Relaxed point defects in Cu3Hg2I7 (C2221)

Each is one defect in a periodic cell, named by the atoms that it adds and removes. Nearby atoms may have rearranged, and its site needn't be the most stable one. Unless it was free, the lattice is the bulk crystal's, which may come from another functional.

One interstitial H atom (Cu24HHg16I56, charge +1), loosely relaxed in r2SCAN+rVV10:
97
Lattice="0 0 12.1648 0 -12.1155 6.0824 21.582 3.0289 6.0824" pbc="T T T"
Hg 1.635 -2.957 2.992
Hg 4.858 -0.032 3.026
I 0.064 -4.771 4.505
I 9.333 -1.5 4.547
I 12.267 1.54 4.574
I 6.411 -4.407 4.696
I 3.173 -1.441 4.793
Cu 7.847 -6.071 6.08
Cu 10.784 -3.018 6.084
Cu 7.841 -0.012 6.08
Cu 13.741 0.021 6.09
I 3.177 -4.497 7.334
I 3.178 -10.514 7.442
I 6.419 -7.728 7.474
I 6.4 -1.648 7.478
I 9.337 -4.557 7.605
I 12.267 -1.521 7.593
I 21.567 1.789 7.582
I 15.197 -4.641 7.722
I 0.026 -1.245 7.652
I 15.185 1.39 7.745
I 18.408 -1.487 7.833
Hg 4.863 -5.986 9.019
Cu 7.874 -9.111 9.128
Cu 10.812 -6.061 9.128
Cu 7.859 -3.043 9.12
Cu 13.748 -3.009 9.129
Hg 4.809 0.025 9.08
Cu 10.812 -0.001 9.12
Hg 1.652 -3.006 9.157
Hg 1.969 -9.467 9.711
I 18.448 -4.439 10.321
I 18.36 1.484 10.431
I 15.192 -7.427 10.525
I 15.188 -1.373 10.539
I 9.333 -7.56 10.636
I 0.024 -4.784 10.615
I 9.336 -1.504 10.625
I 12.264 -4.524 10.652
I 12.259 1.533 10.653
I 6.4 -10.469 10.767
I 6.411 -4.411 10.772
I 3.189 -7.362 10.941
I 3.199 -1.443 10.885
Hg 19.79 -6.232 11.964
Hg 16.75 -9.171 12.093
Hg 16.751 -3.075 12.118
Hg 20.147 0.087 12.077
Cu 10.783 -9.074 12.171
Cu 7.842 -6.074 12.168
Cu 13.743 -6.038 12.175
Cu 10.785 -3.019 12.167
Cu 7.849 -0.01 12.158
Cu 13.734 0.026 12.178
I 3.212 -10.55 13.402
I 3.265 -4.464 13.436
I 6.405 -7.704 13.575
I 21.499 -4.365 13.638
I 6.417 -1.655 13.552
I 9.329 -10.614 13.685
I 12.265 -7.574 13.681
I 0.044 -7.282 13.658
I 9.336 -4.559 13.687
I 12.264 -1.518 13.678
I 15.196 -4.65 13.819
H 20.208 -3.21 13.797
I 18.621 -1.682 13.816
I 15.204 1.396 13.812
I 18.319 -7.58 13.886
Cu 7.853 -9.106 15.207
Cu 13.748 -9.068 15.214
Hg 1.64 -9.043 15.175
Cu 10.81 -6.056 15.213
Hg 4.813 -6.038 15.2
Cu 7.863 -3.049 15.206
Cu 13.747 -3.007 15.217
Cu 10.813 0.005 15.21
I 18.386 1.481 16.435
I 18.345 -4.575 16.503
I 15.187 -7.432 16.611
I 15.193 -1.366 16.603
I 0.091 -10.838 16.73
I 21.381 -7.836 16.68
I 9.33 -7.564 16.714
I 12.264 -4.521 16.733
I 6.396 -10.475 16.854
I 3.216 -7.566 16.964
Hg 20.006 0.009 18.213
Cu 10.783 -9.071 18.252
Hg 16.788 -9.052 18.262
Cu 13.743 -6.032 18.259
Hg 19.934 -5.983 18.338
Hg 16.784 -2.983 18.256
I 9.335 -10.616 19.765
I 12.267 -7.573 19.759
I 18.407 -7.594 20.052
Cu 13.752 -9.07 21.291

One interstitial H atom (Cu24HHg16I56, charge -1), loosely relaxed in r2SCAN+rVV10:
97
Lattice="0 0 12.1648 0 -12.1155 6.0824 21.582 3.0289 6.0824" pbc="T T T"
I 0.103 -1.215 1.51
Hg 1.605 -3.071 3.027
Hg 4.736 0 2.993
I 9.309 -1.526 4.506
I 12.257 1.516 4.501
I 6.388 -4.432 4.627
I 3.224 -1.545 4.799
Cu 7.833 -6.089 6.005
Cu 10.742 -3.068 6.043
Cu 7.833 -0.033 6.043
Cu 13.703 0.008 6.049
I 3.198 -10.527 7.347
I 6.398 -7.702 7.447
I 3.199 -4.437 7.384
I 6.392 -1.651 7.457
I 12.203 -1.557 7.537
I 0.118 -7.18 7.602
I 9.29 -4.58 7.557
I 18.447 -1.502 7.828
I 15.109 1.138 7.859
Hg 1.528 -9.051 9.105
Cu 7.833 -9.098 9.115
Hg 4.764 -6.061 9.073
Cu 10.832 -6.014 9.087
Cu 7.831 -3.067 9.085
Cu 13.671 -3.036 9.103
Hg 4.776 -0.009 9.106
Cu 10.787 -0.039 9.074
Hg 1.55 -3.027 9.181
I 15.12 -7.285 10.12
I 18.411 -4.494 10.449
I 18.373 1.505 10.405
I 15.159 -1.406 10.492
I 9.333 -7.566 10.587
I 12.268 -4.559 10.624
I 9.29 -1.521 10.593
I 6.386 -10.502 10.735
I 6.401 -4.444 10.74
I 21.569 -1.754 10.661
I 12.173 1.464 10.668
I 0.225 -10.811 10.85
I 3.205 -7.551 10.864
I 3.217 -1.521 10.892
Cu 10.795 -9.099 12.089
Cu 7.863 -6.083 12.142
Cu 10.788 -3.061 12.06
Cu 7.84 -0.028 12.147
Cu 13.716 -0.039 12.134
Hg 19.976 -5.938 12.241
Hg 16.789 -2.933 12.217
Hg 20.019 0.055 12.172
Hg 16.645 -8.71 12.644
Cu 14.668 -6.937 12.615
I 3.257 -10.523 13.449
I 3.218 -4.529 13.39
I 6.398 -7.715 13.508
I 6.383 -1.652 13.54
I 9.334 -10.622 13.624
I 12.321 -7.656 13.623
I 0.034 -7.263 13.633
I 9.351 -4.57 13.649
I 12.216 -1.551 13.635
H 15.606 -7.641 13.677
I 15.15 1.388 13.738
I 15.215 -4.639 13.807
I 21.553 1.802 13.754
I 18.399 -1.398 13.967
I 19.006 -7.606 14.205
Cu 7.837 -9.123 15.134
Hg 4.768 -6.087 15.148
Cu 10.873 -6.095 15.115
Cu 7.85 -3.063 15.143
Cu 13.708 -9.221 15.216
Hg 1.55 -9.05 15.165
Cu 13.718 -3.011 15.18
Cu 10.804 -0.029 15.176
I 18.397 -4.515 16.443
I 15.154 -1.336 16.525
I 9.318 -7.57 16.62
I 15.119 -7.515 16.626
I 0.006 -10.756 16.741
I 12.242 -4.544 16.687
I 6.419 -10.483 16.821
I 21.399 -1.565 16.786
I 18.075 1.895 16.833
I 3.195 -7.561 16.946
Cu 10.702 -9.087 18.205
Cu 13.724 -6.037 18.246
Hg 19.999 -6.003 18.18
Hg 16.814 -2.922 18.166
Hg 16.809 -9.057 18.271
Hg 19.814 0.288 18.297
I 12.173 -7.571 19.66
I 9.3 -10.626 19.765
I 15.18 -4.56 19.776
I 18.425 -7.513 19.97
Cu 13.683 -9.078 21.193

One interstitial H atom (Cu24HHg16I56, atomic moments summing to 0.7 μB), relaxed in r2SCAN+rVV10:
97
Lattice="0 0 12.1648 0 -12.1155 6.0824 21.582 3.0289 6.0824" pbc="T T T"
Hg 4.781 0.063 2.924
Hg 1.659 -2.902 3.053
I 0.049 -4.73 4.527
I 9.334 -1.505 4.555
I 12.26 1.544 4.561
I 6.424 -4.418 4.674
I 3.22 -1.399 4.81
Cu 7.844 -6.069 6.077
Cu 10.795 -3.016 6.079
Cu 7.833 -0.01 6.075
Cu 13.728 0.023 6.084
I 3.272 -10.598 7.189
I 3.221 -4.509 7.275
I 6.413 -7.702 7.474
I 6.419 -1.636 7.494
I 9.346 -4.556 7.587
I 12.262 -1.507 7.596
I 21.551 1.809 7.605
I 15.176 -4.632 7.732
I 0 -1.268 7.677
I 15.172 1.39 7.735
I 18.405 -1.453 7.817
Cu 7.846 -9.103 9.122
Cu 10.804 -6.065 9.12
Hg 4.816 -6.016 9.074
Hg 1.663 -3.073 9.1
Cu 7.901 -3.031 9.109
Cu 13.724 -3.006 9.14
Hg 4.774 0.044 9.081
Cu 10.81 0.028 9.118
Hg 2.066 -9.641 9.779
I 18.442 -4.407 10.356
I 18.209 1.362 10.446
I 15.18 -7.419 10.548
I 15.163 -1.381 10.545
I 9.326 -7.563 10.629
I 0.015 -4.812 10.614
I 12.247 -4.529 10.649
I 9.361 -1.493 10.627
I 6.461 -4.391 10.745
I 12.265 1.545 10.651
I 6.396 -10.485 10.753
I 3.199 -1.513 10.847
I 3.28 -7.276 11.02
Hg 19.787 -6.238 11.943
Hg 16.764 -9.161 12.099
Hg 20.113 0.128 12.071
Cu 10.792 -9.061 12.162
Cu 7.842 -6.059 12.159
Cu 13.726 -6.023 12.181
Cu 10.787 -3.01 12.17
Hg 16.763 -3.006 12.171
Cu 7.853 -0.022 12.161
Cu 13.721 0.034 12.183
I 3.194 -10.521 13.382
I 3.215 -4.418 13.461
I 6.442 -7.683 13.595
I 6.447 -1.656 13.572
I 9.343 -10.609 13.661
I 12.277 -7.572 13.684
I 9.356 -4.56 13.684
I 21.525 -4.455 13.706
I 12.262 -1.509 13.685
I 15.189 -4.645 13.813
H 20.295 -3.311 13.753
I 15.196 1.402 13.807
I 18.305 -7.556 13.877
I 18.568 -1.598 13.878
Hg 1.621 -9.019 15.15
Cu 7.887 -9.107 15.202
Cu 13.759 -9.064 15.22
Cu 10.814 -6.066 15.207
Hg 4.787 -6.02 15.17
Cu 7.885 -3.05 15.205
Cu 13.752 -3.001 15.218
Cu 10.799 0.013 15.209
I 18.359 -4.569 16.532
I 18.395 1.463 16.451
I 15.194 -7.438 16.631
I 15.193 -1.365 16.611
I 0.097 -10.83 16.717
I 21.164 -8.02 16.728
I 9.344 -7.563 16.72
I 12.27 -4.526 16.723
I 6.444 -10.498 16.819
I 3.214 -7.572 16.943
Hg 20.063 0.009 18.213
Cu 10.789 -9.067 18.258
Hg 16.85 -9.023 18.3
Hg 20.006 -6.081 18.306
Cu 13.74 -6.03 18.261
Hg 16.793 -2.993 18.253
I 9.332 -10.606 19.763
I 12.275 -7.572 19.766
I 21.563 -4.263 19.753
I 18.307 -7.485 20.114
Cu 13.765 -9.068 21.295
